Relaxed structures: I4/mmm In(101) on Pm-3n W(110)

11 cells of In(101) on 3 of W(110), with [1-2-1] along [1-11]; the film is strained by +4.4% and −1.6% in the plane and −2.0% along its normal. The learned potential PET-MAD placed the film on the substrate, for up to three pairs of terminations. DFT then relaxed up to 6 Å on each side of the interface, with the rest of the substrate held and the rest of the film rigid, and the same atoms of each slab alone.

The interface (In55W96), relaxed in r2SCAN+rVV10:
151
Lattice="5.037 7.1235 0 -10.0741 7.1235 0 0 0 40.32" pbc="T T F"
W -1.25 1.777 7.419
W -8.806 8.903 7.42
W -6.287 8.9 7.419
W -3.769 8.903 7.42
W -1.251 8.9 7.419
W 1.268 8.903 7.42
W -2.52 4.515 8.107
W 2.517 4.515 8.107
W -5.033 6.162 8.108
W 0.004 6.162 8.108
W -2.52 11.639 8.107
W -5.033 13.286 8.108
W -5.037 3.604 8.892
W 0 3.604 8.892
W -7.551 7.077 8.891
W -2.514 7.077 8.891
W 2.523 7.077 8.891
W -5.037 10.728 8.892
W 0 0.848 9.878
W -2.518 2.713 9.879
W -5.037 7.971 9.878
W 0 7.971 9.878
W -7.555 9.837 9.879
W -2.518 9.837 9.879
W -3.778 5.341 10.75
W 1.259 5.341 10.75
W -3.778 12.465 10.75
W -6.296 5.343 10.752
W -1.259 5.343 10.752
W 3.778 5.343 10.752
W 0 2.677 11.628
W -7.557 8.007 11.629
W -2.519 8.007 11.629
W 2.518 8.007 11.629
W -5.038 9.8 11.628
W -0.001 9.8 11.628
W 0 0 12.526
W -2.519 3.562 12.526
W 2.519 3.562 12.526
W -5.037 7.123 12.526
W 0 7.123 12.526
W -2.519 10.685 12.526
W -5.037 4.452 13.417
W 0 4.452 13.417
W -7.556 6.233 13.417
W -2.519 6.233 13.417
W 2.518 6.233 13.417
W -5.037 11.576 13.417
W -1.259 1.781 14.307
W 1.259 1.781 14.307
W -6.296 8.904 14.307
W -3.778 8.904 14.307
W -1.259 8.904 14.307
W 1.259 8.904 14.307
W -2.519 4.452 15.197
W 2.519 4.452 15.197
W -5.037 6.233 15.197
W 0 6.233 15.197
W -2.519 11.576 15.197
W -5.037 13.357 15.197
W 0.001 3.545 16.102
W -7.557 7.138 16.101
W -2.518 7.128 16.092
W 2.514 7.126 16.098
W -5.035 10.681 16.096
W 0.003 10.681 16.091
W -0.008 0.871 17.006
W -2.517 2.674 16.996
W -5.038 8.006 16.992
W -0.006 7.997 16.991
W -7.55 9.813 17.006
W -2.511 9.815 16.986
W -3.775 5.341 17.839
W -1.261 5.327 17.854
W 1.253 5.336 17.859
W 3.778 5.342 17.855
W -6.29 5.359 17.855
W -3.77 12.472 17.855
W -2.508 8.021 18.736
W -0.007 9.797 18.737
W -0.007 2.657 18.783
W -7.548 8.026 18.781
W 2.492 8.009 18.775
W -5.011 9.79 18.764
W -2.53 3.546 19.665
W 2.535 3.63 19.682
W -5.019 7.133 19.663
W -0.026 7.091 19.662
W -2.485 10.723 19.662
W -5.056 14.175 19.681
W -5.017 4.634 20.447
W -2.51 6.069 20.433
W -0.005 4.553 20.491
W -7.541 6.118 20.476
W 2.5 6.09 20.494
W -5.003 11.7 20.466
In -8.811 8.879 21.426
In -5.967 9.126 21.538
In -1.588 1.54 21.556
In -2.964 8.633 21.575
In 0.469 9.209 21.574
In -2.496 4.198 22.524
In -0.255 6.573 22.486
In -2.181 11.264 22.531
In -4.913 6.501 22.553
In 2.241 4.31 22.689
In -4.789 13.406 22.673
In 2.838 8.507 24.722
In -5.989 9.257 24.695
In -2.916 7.974 24.845
In -0.231 9.84 24.812
In 0.3 3.355 24.88
In -8.625 7.595 25
In 3.516 5.464 25.108
In -3.544 11.118 25.107
In -5.877 5.971 25.193
In -2.629 4.804 25.271
In 0.275 6.605 25.252
In -1.223 3.199 27.65
In -4.429 4.494 27.65
In 1.524 5.142 27.65
In -7.634 5.789 27.65
In -1.681 6.437 27.65
In 4.272 7.084 27.65
In -4.887 7.732 27.65
In 1.066 8.38 27.65
In -8.092 9.027 27.65
In -2.139 9.675 27.65
In -5.345 10.97 27.65
In 0.045 1.682 30.222
In -3.161 2.977 30.222
In -0.413 4.92 30.222
In -3.619 6.215 30.222
In 2.334 6.863 30.222
In -6.824 7.51 30.222
In -0.871 8.158 30.222
In -4.077 9.453 30.222
In -7.282 10.748 30.222
In -1.329 11.396 30.222
In -4.535 12.691 30.222
In -1.88 1.491 32.884
In 0.868 3.433 32.884
In -2.338 4.729 32.884
In 3.615 5.376 32.884
In -5.543 6.024 32.884
In 0.41 6.671 32.884
In -8.748 7.319 32.884
In -2.796 7.966 32.884
In -6.001 9.262 32.884
In -0.048 9.909 32.884
In -3.254 11.204 32.884

The strained slab of I4/mmm In(101) alone (In55), relaxed in r2SCAN+rVV10:
55
Lattice="5.037 7.1235 0 -10.0741 7.1235 0 0 0 24" pbc="T T F"
In -0.422 1.673 6.775
In -3.625 2.968 6.773
In 2.33 3.614 6.78
In -0.878 4.911 6.776
In -4.08 6.21 6.771
In 1.872 6.851 6.777
In -7.284 7.506 6.781
In -1.329 8.149 6.776
In -4.529 9.448 6.777
In -1.785 11.392 6.777
In -4.995 12.685 6.778
In 0.483 3.393 9.4
In -2.722 4.692 9.398
In 3.235 5.338 9.401
In -5.921 5.987 9.402
In 0.031 6.63 9.401
In -9.129 7.281 9.401
In -3.174 7.928 9.399
In 2.774 8.577 9.4
In -6.378 9.226 9.4
In -0.429 9.87 9.4
In -3.63 11.167 9.401
In -1.39 3.183 12.002
In -4.596 4.478 12.002
In 1.357 5.125 12.002
In -7.801 5.773 12.002
In -1.848 6.42 12.002
In 4.105 7.068 12.002
In -5.053 7.716 12.002
In 0.899 8.363 12.002
In -8.259 9.011 12.002
In -2.306 9.658 12.002
In -5.511 10.954 12.002
In -0.122 1.665 14.574
In -3.327 2.961 14.574
In -0.58 4.903 14.574
In -3.785 6.199 14.574
In 2.167 6.846 14.574
In -6.991 7.494 14.574
In -1.038 8.141 14.574
In -4.243 9.437 14.574
In -7.449 10.732 14.574
In -1.496 11.379 14.574
In -4.701 12.675 14.574
In -2.046 1.474 17.236
In 0.701 3.417 17.236
In -2.504 4.712 17.236
In 3.449 5.36 17.236
In -5.71 6.007 17.236
In 0.243 6.655 17.236
In -8.915 7.302 17.236
In -2.962 7.95 17.236
In -6.168 9.245 17.236
In -0.215 9.893 17.236
In -3.42 11.188 17.236

The interface (In55W96), relaxed in r2SCAN+rVV10:
151
Lattice="5.037 7.1235 0 -10.0741 7.1235 0 0 0 40.32" pbc="T T F"
W -5.028 6.944 7.212
W 0.009 6.944 7.212
W -5.028 14.067 7.212
W -7.542 6.503 7.891
W -2.505 6.503 7.891
W 2.532 6.503 7.891
W -5.027 4.253 8.075
W 0.01 4.253 8.075
W -5.027 11.376 8.075
W -1.254 1.754 8.91
W -8.809 8.875 8.91
W -6.291 8.877 8.91
W -3.772 8.875 8.91
W -1.254 8.877 8.91
W 1.265 8.875 8.91
W -2.516 4.447 9.492
W 2.521 4.447 9.492
W -2.516 11.57 9.492
W -5.032 6.198 9.616
W 0.005 6.198 9.616
W -5.032 13.322 9.616
W 0.002 3.551 10.589
W -7.553 7.099 10.561
W -2.516 7.099 10.561
W 2.521 7.099 10.561
W -5.035 10.674 10.589
W 0.002 10.674 10.589
W -2.52 2.703 11.432
W -7.557 9.826 11.432
W -2.52 9.826 11.432
W -0.002 0.864 11.453
W -5.039 7.988 11.453
W -0.002 7.988 11.453
W -6.297 5.334 12.303
W -3.776 5.332 12.3
W -1.26 5.334 12.303
W 1.261 5.331 12.3
W -6.297 12.458 12.303
W -3.776 12.455 12.3
W 0 2.671 13.207
W -7.556 8.014 13.207
W -2.519 8.014 13.207
W 2.518 8.014 13.207
W -5.037 9.795 13.207
W 0 9.795 13.207
W 0 0 14.097
W -2.519 3.562 14.097
W 2.519 3.562 14.097
W -5.037 7.123 14.097
W 0 7.123 14.097
W -2.519 10.685 14.097
W -5.037 4.452 14.987
W 0 4.452 14.987
W -7.556 6.233 14.987
W -2.519 6.233 14.987
W 2.518 6.233 14.987
W -5.037 11.576 14.987
W -1.257 1.766 15.879
W -8.816 8.896 15.885
W -6.295 8.9 15.885
W -3.785 8.901 15.878
W -1.261 8.888 15.874
W 1.258 8.887 15.877
W -2.521 4.437 16.752
W 2.522 4.455 16.771
W 0.002 6.241 16.776
W -5.04 6.255 16.76
W -2.526 11.563 16.758
W -5.037 13.357 16.771
W -7.564 7.121 17.64
W -2.516 7.124 17.63
W -0.009 10.685 17.619
W -0.008 3.567 17.653
W 2.518 7.109 17.67
W -5.038 10.67 17.676
W -2.527 2.636 18.518
W -7.564 9.796 18.536
W -2.524 9.774 18.53
W -0.011 0.887 18.565
W -0.011 8.023 18.569
W -5.042 7.985 18.654
W -6.302 5.324 19.327
W -3.795 5.348 19.306
W -1.271 5.317 19.387
W 1.243 5.32 19.418
W -6.303 12.435 19.426
W -3.784 12.428 19.4
W -7.471 7.96 20.205
W -2.618 7.961 20.243
W -0.008 2.775 20.252
W 2.527 8.004 20.332
W -5.028 9.901 20.291
W -0.017 9.967 20.25
W -2.596 3.386 21.099
W -7.632 10.503 21.203
W -2.479 10.512 21.174
In -9.952 7.272 21.395
In -0.103 7.271 21.385
In -7.088 5.944 22.147
In -3.112 5.883 22.146
In 2.44 5.974 22.312
In -4.948 11.677 22.445
In -0.242 4.495 22.456
In -6.126 8.583 22.707
In 0.074 10.625 22.982
In -3.128 8.544 23.093
In -1.961 1.669 23.252
In 1.972 3.231 24.23
In -2.557 11.045 24.576
In 0.092 0.973 25.174
In -4.246 5.595 25.184
In 1.461 6.229 25.203
In -1.276 4.222 25.311
In -7.29 6.797 25.287
In -1.546 7.404 25.319
In -5.63 12.118 25.313
In -5.021 8.931 25.447
In 0.945 9.308 25.451
In 0.065 2.665 27.873
In -3.14 3.96 27.873
In 2.813 4.608 27.873
In -6.346 5.256 27.873
In -0.393 5.903 27.873
In -3.598 7.198 27.873
In 2.355 7.846 27.873
In -6.803 8.493 27.873
In -0.851 9.141 27.873
In -4.056 10.436 27.873
In -4.514 13.674 27.873
In -1.872 2.443 30.445
In -5.078 3.739 30.445
In 0.875 4.386 30.445
In -2.33 5.681 30.445
In 3.623 6.329 30.445
In -5.535 6.976 30.445
In 0.418 7.624 30.445
In -8.741 8.272 30.445
In -2.788 8.919 30.445
In -5.993 10.214 30.445
In -3.246 12.157 30.445
In -0.591 0.957 33.107
In -1.049 4.195 33.107
In -4.255 5.49 33.107
In 1.698 6.138 33.107
In -7.46 6.785 33.107
In -1.507 7.433 33.107
In -4.712 8.728 33.107
In 1.24 9.376 33.107
In -7.918 10.023 33.107
In -1.965 10.671 33.107
In -5.17 11.966 33.107
